Relaxed structures: Im-3m Li(100) on Immm Ti3B4(001)

9 cells of Li(100) on 11 of Ti3B4(001), with [001] along [130]; the film is strained by +2.0% and −2.0% in the plane and +0.0% along its normal. The learned potential PET-MAD placed the film on the substrate, for up to three pairs of terminations. DFT then relaxed up to 6 Å on each side of the interface, with the rest of the substrate held and the rest of the film rigid, and the same atoms of each slab alone.

The interface (B88Li63Ti66), relaxed in r2SCAN+rVV10:
217
Lattice="3.0333 9.7621 0 -9.1 6.5081 0 0 0 38.4" pbc="T T F"
Ti -0.002 1.63 7.42
Ti -6.069 4.884 7.42
Ti -3.035 4.884 7.42
Ti -0.002 4.884 7.42
Ti -6.069 8.138 7.42
Ti -3.035 8.138 7.42
Ti -0.002 8.138 7.42
Ti -6.069 11.392 7.42
Ti -3.035 11.392 7.42
Ti -0.002 11.392 7.42
Ti -6.069 14.646 7.42
B -4.552 3.255 8.077
B -1.519 3.255 8.077
B -7.585 6.509 8.077
B -4.552 6.509 8.077
B -1.519 6.509 8.077
B 1.514 6.509 8.077
B -7.585 9.763 8.077
B -4.552 9.763 8.077
B -1.519 9.763 8.077
B 1.515 9.763 8.077
B -4.552 13.017 8.077
B -3.036 3.254 9.009
B -0.002 3.255 9.009
B -6.069 6.508 9.009
B -3.036 6.508 9.009
B -0.002 6.508 9.009
B -6.069 9.763 9.009
B -3.036 9.763 9.009
B -0.002 9.763 9.009
B 3.031 9.763 9.009
B -6.069 13.017 9.009
B -3.036 13.017 9.009
Ti -1.518 1.627 9.879
Ti -4.552 4.882 9.879
Ti -1.518 4.882 9.879
Ti 1.515 4.882 9.879
Ti -7.585 8.136 9.879
Ti -4.552 8.136 9.879
Ti -1.518 8.136 9.879
Ti 1.515 8.136 9.879
Ti -4.552 11.39 9.879
Ti -1.518 11.39 9.879
Ti -4.552 14.644 9.879
B -0.001 0 10.778
B -3.035 3.255 10.778
B -0.001 3.255 10.778
B -6.068 6.509 10.778
B -3.035 6.509 10.778
B -0.001 6.509 10.778
B -6.068 9.763 10.778
B -3.035 9.763 10.778
B -0.001 9.763 10.778
B -6.068 13.017 10.778
B -3.035 13.017 10.778
B -4.551 3.255 11.692
B -1.518 3.255 11.692
B -7.585 6.509 11.692
B -4.551 6.509 11.692
B -1.518 6.509 11.692
B 1.515 6.509 11.692
B -7.585 9.763 11.692
B -4.551 9.763 11.692
B -1.518 9.763 11.692
B 1.515 9.763 11.692
B -4.551 13.017 11.692
Ti 0 1.627 12.409
Ti -6.067 4.881 12.409
Ti -3.033 4.881 12.409
Ti 0 4.881 12.409
Ti -6.067 8.135 12.409
Ti -3.033 8.135 12.409
Ti 0 8.135 12.409
Ti -6.067 11.389 12.409
Ti -3.033 11.389 12.409
Ti 0 11.389 12.409
Ti -6.067 14.643 12.409
Ti -4.55 3.254 14.183
Ti -1.517 3.254 14.183
Ti -7.583 6.508 14.183
Ti -4.55 6.508 14.183
Ti -1.517 6.508 14.183
Ti 1.517 6.508 14.183
Ti -7.583 9.762 14.183
Ti -4.55 9.762 14.183
Ti -1.517 9.762 14.183
Ti 1.517 9.762 14.183
Ti -4.55 13.016 14.183
B 0 1.627 14.901
B -6.066 4.881 14.902
B -3.034 4.88 14.901
B 0 4.88 14.898
B -6.066 8.136 14.902
B -3.034 8.136 14.902
B -0.001 8.136 14.899
B -6.065 11.389 14.901
B -3.033 11.389 14.905
B -0.001 11.389 14.903
B -6.066 14.643 14.899
B -1.516 1.627 15.825
B -4.549 4.88 15.826
B -1.517 4.879 15.821
B 1.517 4.88 15.82
B -7.583 8.136 15.824
B -4.55 8.136 15.827
B -1.518 8.137 15.824
B 1.517 8.136 15.82
B -4.55 11.389 15.828
B -1.517 11.39 15.829
B -4.549 14.642 15.823
Ti -3.031 3.251 16.717
Ti 0.001 3.253 16.713
Ti -9.098 6.509 16.712
Ti -6.065 6.509 16.715
Ti -3.032 6.508 16.716
Ti -0.002 6.509 16.708
Ti -6.068 9.763 16.717
Ti -3.034 9.764 16.721
Ti -0.001 9.763 16.714
Ti -6.068 13.016 16.712
Ti -3.032 13.015 16.72
B -1.515 1.626 17.594
B -4.546 4.879 17.595
B -1.516 4.878 17.586
B 1.515 4.883 17.585
B -7.582 8.138 17.593
B -4.55 8.136 17.598
B -1.518 8.135 17.593
B 1.517 8.137 17.583
B -4.552 11.391 17.599
B -1.517 11.39 17.601
B -4.548 14.64 17.59
B 0.004 1.624 18.494
B -6.064 4.881 18.491
B -3.023 4.878 18.489
B -0.001 4.884 18.472
B -6.07 8.136 18.494
B -3.033 8.135 18.497
B 0.001 8.135 18.482
B -6.076 11.395 18.493
B -3.034 11.393 18.503
B 0.004 11.384 18.497
B -6.069 14.642 18.487
Ti -4.535 3.261 19.22
Ti -1.504 3.25 19.212
Ti -7.577 6.5 19.195
Ti -4.543 6.503 19.21
Ti -1.509 6.502 19.199
Ti 1.503 6.515 19.185
Ti -7.595 9.773 19.207
Ti -4.562 9.764 19.219
Ti -1.518 9.759 19.213
Ti 1.518 9.758 19.198
Ti -4.555 13.02 19.211
Li 0.073 1.551 21.048
Li -3.028 8.115 21.035
Li -6.061 4.943 21.115
Li -3.063 11.435 21.051
Li -6.199 11.495 21.109
Li -6.103 14.665 21.06
Li -2.908 4.848 21.189
Li -6.104 8.129 21.164
Li 0.031 8.083 21.241
Li 0.015 11.269 21.175
Li 0 4.952 21.384
Li -4.767 9.985 22.561
Li -4.293 6.506 22.651
Li -1.535 12.941 22.707
Li -4.645 13.238 22.742
Li -1.254 2.824 22.795
Li -1.915 9.668 22.79
Li -7.579 6.624 23.058
Li 1.726 9.51 23.097
Li -7.588 9.691 23.544
Li 1.754 6.335 23.591
Li -1.386 6.962 23.571
Li -2.508 4.378 24.359
Li -0.283 10.911 24.422
Li -5.66 5.098 24.487
Li -4.643 8.363 24.533
Li -3.555 11.61 24.495
Li -1.135 1.975 25.881
Li -0.124 5.229 25.881
Li -3.495 6.314 25.881
Li -6.865 7.399 25.881
Li 0.887 8.483 25.881
Li -2.484 9.568 25.881
Li -5.854 10.653 25.881
Li -1.472 12.822 25.881
Li -4.843 13.907 25.881
Li -2.315 4.147 27.566
Li -5.685 5.232 27.566
Li -1.304 7.401 27.566
Li -4.674 8.486 27.566
Li -8.045 9.57 27.566
Li -0.293 10.655 27.566
Li -3.663 11.74 27.566
Li -7.034 12.825 27.566
Li -6.022 16.078 27.566
Li -1.133 1.982 29.241
Li -0.122 5.235 29.241
Li -3.492 6.32 29.241
Li -6.862 7.405 29.241
Li 0.889 8.49 29.241
Li -2.481 9.574 29.241
Li -5.851 10.659 29.241
Li -1.47 12.828 29.241
Li -4.84 13.913 29.241
Li -2.312 4.15 31.09
Li -5.682 5.235 31.09
Li -1.301 7.404 31.09
Li -4.671 8.489 31.09
Li -8.042 9.573 31.09
Li -0.29 10.658 31.09
Li -3.66 11.743 31.09
Li -7.031 12.827 31.09
Li -6.019 16.081 31.09

The strained slab of Im-3m Li(100) alone (Li63), relaxed in r2SCAN+rVV10:
63
Lattice="3.0333 9.7621 0 -9.1 6.5081 0 0 0 24" pbc="T T F"
Li -2.286 4.153 6.79
Li -5.657 5.238 6.79
Li -1.275 7.407 6.79
Li -4.646 8.492 6.79
Li -8.016 9.577 6.79
Li -0.264 10.662 6.79
Li -3.635 11.746 6.79
Li -7.005 12.831 6.79
Li -5.994 16.085 6.79
Li -1.107 1.984 8.64
Li -0.096 5.238 8.64
Li -3.466 6.323 8.64
Li -6.837 7.408 8.64
Li 0.915 8.492 8.64
Li -2.455 9.577 8.64
Li -5.826 10.662 8.64
Li -1.444 12.831 8.64
Li -4.814 13.916 8.64
Li -2.288 4.15 10.316
Li -5.659 5.235 10.316
Li -1.277 7.404 10.316
Li -4.648 8.489 10.316
Li -8.018 9.574 10.316
Li -0.266 10.658 10.316
Li -3.637 11.743 10.316
Li -7.007 12.828 10.316
Li -5.996 16.082 10.316
Li -1.109 1.978 12.001
Li -0.098 5.232 12.001
Li -3.469 6.317 12.001
Li -6.839 7.402 12.001
Li 0.913 8.486 12.001
Li -2.458 9.571 12.001
Li -5.828 10.656 12.001
Li -1.446 12.825 12.001
Li -4.817 13.91 12.001
Li -2.289 4.15 13.686
Li -5.659 5.235 13.686
Li -1.278 7.404 13.686
Li -4.648 8.489 13.686
Li -8.019 9.574 13.686
Li -0.267 10.658 13.686
Li -3.637 11.743 13.686
Li -7.007 12.828 13.686
Li -5.996 16.082 13.686
Li -1.107 1.985 15.361
Li -0.096 5.239 15.361
Li -3.466 6.323 15.361
Li -6.836 7.408 15.361
Li 0.916 8.493 15.361
Li -2.455 9.577 15.361
Li -5.825 10.662 15.361
Li -1.444 12.832 15.361
Li -4.814 13.916 15.361
Li -2.286 4.153 17.21
Li -5.656 5.238 17.21
Li -1.275 7.407 17.21
Li -4.645 8.492 17.21
Li -8.016 9.576 17.21
Li -0.264 10.661 17.21
Li -3.634 11.746 17.21
Li -7.005 12.831 17.21
Li -5.993 16.085 17.21
